Relaxed surfaces of Sc5GeSe5 (C2/m)

Miller indices refer to the conventional cell with roughly a = 12.2 Å, b = 5.5 Å, c = 7.7 Å, beta = 108.3°. A slab's termination, or an adsorbate's site, needn't be the most stable one. Unless it was free, the lattice is the bulk crystal's, which may come from another functional.

A (010) slab (3 Ge, 15 Sc and 15 Se atoms), relaxed in RPBE:
33
Lattice="7.7994 0 0 3.9085 11.7345 0 0 0 20.4248" pbc="T T F"
Se 5.854 5.867 6.998
Se 1.891 2.034 7.379
Se 5.905 2.033 7.378
Ge 1.954 5.867 7.354
Se 5.802 9.701 7.378
Se 9.817 9.7 7.379
Sc 0 0 7.609
Sc 3.866 3.952 7.578
Sc 7.809 3.986 7.584
Sc 3.899 7.748 7.584
Sc 7.842 7.783 7.578
Ge 0 0 10.212
Se 3.9 0 10.212
Sc 1.957 1.88 10.212
Sc 5.832 1.872 10.212
Se 3.92 3.897 10.212
Se 7.779 3.923 10.212
Sc 1.954 5.867 10.212
Se 3.929 7.811 10.212
Se 7.788 7.838 10.212
Sc 5.876 9.863 10.212
Sc 9.751 9.854 10.212
Sc 0 0 12.815
Sc 3.866 3.952 12.847
Sc 7.809 3.986 12.84
Sc 3.899 7.748 12.84
Sc 7.842 7.783 12.847
Se 1.891 2.034 13.046
Se 5.905 2.033 13.047
Se 5.802 9.701 13.047
Se 9.817 9.7 13.046
Ge 1.954 5.867 13.071
Se 5.854 5.867 13.427

A (010) slab with O added as an adsorbate (3 Ge, 1 O, 15 Sc and 15 Se atoms), relaxed in RPBE with the first 22 atoms held:
34
Lattice="7.7994 0 0 -3.8909 11.7345 0 0 0 20.4248" pbc="T T F"
Se -1.945 5.867 5.748
Se 1.891 2.034 6.129
Se 5.905 2.033 6.128
Ge 1.954 5.867 6.104
Se -1.997 9.701 6.128
Se 2.018 9.7 6.129
Sc 0.01 3.986 6.334
Sc 3.866 3.952 6.328
Sc 3.899 7.748 6.334
Sc 0.042 7.783 6.328
Sc 0 0 6.359
Ge 0 0 8.962
Se 3.9 0 8.962
Sc 1.957 1.88 8.962
Sc 5.832 1.872 8.962
Se -0.02 3.923 8.962
Se 3.92 3.897 8.962
Sc 1.954 5.867 8.962
Se -0.012 7.838 8.962
Se 3.929 7.811 8.962
Sc -1.924 9.863 8.962
Sc 1.952 9.854 8.962
Sc 0.073 0.012 11.57
Sc 0.118 3.879 11.628
Sc 4.081 4.135 11.597
Sc 4.155 7.476 11.578
Sc 0.246 8.006 11.636
O 5.078 5.769 11.662
Se 1.954 1.993 11.793
Se 5.947 2.078 11.825
Ge 2.002 5.868 11.788
Se -1.932 9.614 11.814
Se 2.194 9.717 11.802
Se 0.132 5.96 13.385

A (010) slab with O added as an adsorbate (3 Ge, 1 O, 15 Sc and 15 Se atoms), relaxed in RPBE with the first 22 atoms held:
34
Lattice="7.7994 0 0 -3.8909 11.7345 0 0 0 20.4248" pbc="T T F"
Se -1.945 5.867 5.748
Se 1.891 2.034 6.129
Se 5.905 2.033 6.128
Ge 1.954 5.867 6.104
Se -1.997 9.701 6.128
Se 2.018 9.7 6.129
Sc 0.01 3.986 6.334
Sc 3.866 3.952 6.328
Sc 3.899 7.748 6.334
Sc 0.042 7.783 6.328
Sc 0 0 6.359
Ge 0 0 8.962
Se 3.9 0 8.962
Sc 1.957 1.88 8.962
Sc 5.832 1.872 8.962
Se -0.02 3.923 8.962
Se 3.92 3.897 8.962
Sc 1.954 5.867 8.962
Se -0.012 7.838 8.962
Se 3.929 7.811 8.962
Sc -1.924 9.863 8.962
Sc 1.952 9.854 8.962
O -1.788 9.773 10.93
Sc -0.095 3.958 11.596
Sc 3.787 3.958 11.627
Se 5.755 2.151 11.706
Se 2.064 9.776 11.725
Se 1.804 1.955 11.78
Ge 1.81 5.851 11.785
Sc 3.715 7.642 11.807
Sc -3.146 10.975 11.789
Sc -0.673 8.391 11.891
Se 5.8 5.919 12.012
Se -2.52 9.155 13.684

A (010) slab with O added as an adsorbate (3 Ge, 1 O, 15 Sc and 15 Se atoms), relaxed in RPBE with the first 22 atoms held:
34
Lattice="7.7994 0 0 -3.8909 11.7345 0 0 0 20.4248" pbc="T T F"
Se -1.945 5.867 5.748
Se 1.891 2.034 6.129
Se 5.905 2.033 6.128
Ge 1.954 5.867 6.104
Se -1.997 9.701 6.128
Se 2.018 9.7 6.129
Sc 0.01 3.986 6.334
Sc 3.866 3.952 6.328
Sc 3.899 7.748 6.334
Sc 0.042 7.783 6.328
Sc 0 0 6.359
Ge 0 0 8.962
Se 3.9 0 8.962
Sc 1.957 1.88 8.962
Sc 5.832 1.872 8.962
Se -0.02 3.923 8.962
Se 3.92 3.897 8.962
Sc 1.954 5.867 8.962
Se -0.012 7.838 8.962
Se 3.929 7.811 8.962
Sc -1.924 9.863 8.962
Sc 1.952 9.854 8.962
Sc 7.696 0.04 11.559
Sc -0.12 7.895 11.595
Sc 4.023 7.866 11.585
Se 1.936 1.792 11.656
Sc 0.251 3.975 11.704
Sc 3.674 4 11.723
Se 5.948 2.149 11.799
Ge 1.939 6.178 11.801
Se 2.006 9.719 11.779
Se -1.983 9.82 11.815
Se -1.95 5.914 12.212
O 1.977 4.484 12.754

A (010) slab with CO added as an adsorbate (1 C, 3 Ge, 1 O, 15 Sc and 15 Se atoms), relaxed in RPBE with the first 22 atoms held:
35
Lattice="7.7994 0 0 -3.8909 11.7345 0 0 0 20.4248" pbc="T T F"
Se -1.945 5.867 5.748
Se 1.891 2.034 6.129
Se 5.905 2.033 6.128
Ge 1.954 5.867 6.104
Se -1.997 9.701 6.128
Se 2.018 9.7 6.129
Sc 0.01 3.986 6.334
Sc 3.866 3.952 6.328
Sc 3.899 7.748 6.334
Sc 0.042 7.783 6.328
Sc 0 0 6.359
Ge 0 0 8.962
Se 3.9 0 8.962
Sc 1.957 1.88 8.962
Sc 5.832 1.872 8.962
Se -0.02 3.923 8.962
Se 3.92 3.897 8.962
Sc 1.954 5.867 8.962
Se -0.012 7.838 8.962
Se 3.929 7.811 8.962
Sc -1.924 9.863 8.962
Sc 1.952 9.854 8.962
Sc 0 -0.001 11.628
Sc 0.007 3.993 11.591
Sc 3.869 3.951 11.597
Sc 3.901 7.741 11.591
Sc 0.039 7.784 11.597
Se 1.902 2.057 11.782
Se 5.889 2.056 11.781
Ge 1.954 5.867 11.812
Se -1.981 9.679 11.784
Se 2.006 9.678 11.783
Se -1.945 5.867 12.19
C -0.011 0.034 13.988
O -0.02 0.061 15.135

A (010) slab with CO added as an adsorbate (1 C, 3 Ge, 1 O, 15 Sc and 15 Se atoms), relaxed in RPBE with the first 22 atoms held:
35
Lattice="7.7994 0 0 -3.8909 11.7345 0 0 0 20.4248" pbc="T T F"
Se -1.945 5.867 5.748
Se 1.891 2.034 6.129
Se 5.905 2.033 6.128
Ge 1.954 5.867 6.104
Se -1.997 9.701 6.128
Se 2.018 9.7 6.129
Sc 0.01 3.986 6.334
Sc 3.866 3.952 6.328
Sc 3.899 7.748 6.334
Sc 0.042 7.783 6.328
Sc 0 0 6.359
Ge 0 0 8.962
Se 3.9 0 8.962
Sc 1.957 1.88 8.962
Sc 5.832 1.872 8.962
Se -0.02 3.923 8.962
Se 3.92 3.897 8.962
Sc 1.954 5.867 8.962
Se -0.012 7.838 8.962
Se 3.929 7.811 8.962
Sc -1.924 9.863 8.962
Sc 1.952 9.854 8.962
Sc 7.747 0.017 11.567
Sc -0.027 7.813 11.601
Sc 3.965 7.804 11.585
Se 1.932 1.885 11.652
Ge 1.968 5.992 11.705
Se 5.929 2.067 11.808
Sc 0.127 3.992 11.803
Sc 3.86 3.989 11.797
Se 2.013 9.697 11.801
Se -1.975 9.753 11.787
Se -1.944 5.917 12.224
C 1.805 4.236 13.248
O 2.839 4.038 13.877

A (010) slab with N added as an adsorbate (3 Ge, 1 N, 15 Sc and 15 Se atoms), relaxed in RPBE with the first 22 atoms held:
34
Lattice="7.7994 0 0 -3.8909 11.7345 0 0 0 20.4248" pbc="T T F"
Se -1.945 5.867 5.748
Se 1.891 2.034 6.129
Se 5.905 2.033 6.128
Ge 1.954 5.867 6.104
Se -1.997 9.701 6.128
Se 2.018 9.7 6.129
Sc 0.01 3.986 6.334
Sc 3.866 3.952 6.328
Sc 3.899 7.748 6.334
Sc 0.042 7.783 6.328
Sc 0 0 6.359
Ge 0 0 8.962
Se 3.9 0 8.962
Sc 1.957 1.88 8.962
Sc 5.832 1.872 8.962
Se -0.02 3.923 8.962
Se 3.92 3.897 8.962
Sc 1.954 5.867 8.962
Se -0.012 7.838 8.962
Se 3.929 7.811 8.962
Sc -1.924 9.863 8.962
Sc 1.952 9.854 8.962
Sc 7.697 0.047 11.572
Se 1.943 1.735 11.624
Sc 4.011 7.834 11.596
Sc -0.111 7.865 11.604
Se 2.009 9.709 11.746
Se 5.938 2.08 11.811
Sc 0.247 3.943 11.782
Sc 3.685 3.981 11.814
Se -1.987 9.794 11.803
Ge 1.938 6.162 11.877
Se -1.942 5.925 12.24
N 1.972 4.439 12.71

A (010) slab with N added as an adsorbate (3 Ge, 1 N, 15 Sc and 15 Se atoms), relaxed in RPBE with the first 22 atoms held:
34
Lattice="7.7994 0 0 -3.8909 11.7345 0 0 0 20.4248" pbc="T T F"
Se -1.945 5.867 5.748
Se 1.891 2.034 6.129
Se 5.905 2.033 6.128
Ge 1.954 5.867 6.104
Se -1.997 9.701 6.128
Se 2.018 9.7 6.129
Sc 0.01 3.986 6.334
Sc 3.866 3.952 6.328
Sc 3.899 7.748 6.334
Sc 0.042 7.783 6.328
Sc 0 0 6.359
Ge 0 0 8.962
Se 3.9 0 8.962
Sc 1.957 1.88 8.962
Sc 5.832 1.872 8.962
Se -0.02 3.923 8.962
Se 3.92 3.897 8.962
Sc 1.954 5.867 8.962
Se -0.012 7.838 8.962
Se 3.929 7.811 8.962
Sc -1.924 9.863 8.962
Sc 1.952 9.854 8.962
N 1.502 0.05 10.056
Sc 0.028 4.008 11.64
Sc 3.944 3.954 11.637
Sc 3.944 7.725 11.623
Sc 0.119 7.785 11.63
Se 5.985 2.025 11.731
Sc -3.5 11.73 11.688
Ge 2.003 5.881 11.767
Se 2.106 9.696 11.765
Se -1.922 9.505 12.144
Se 1.947 2.258 12.235
Se -1.904 5.829 12.226
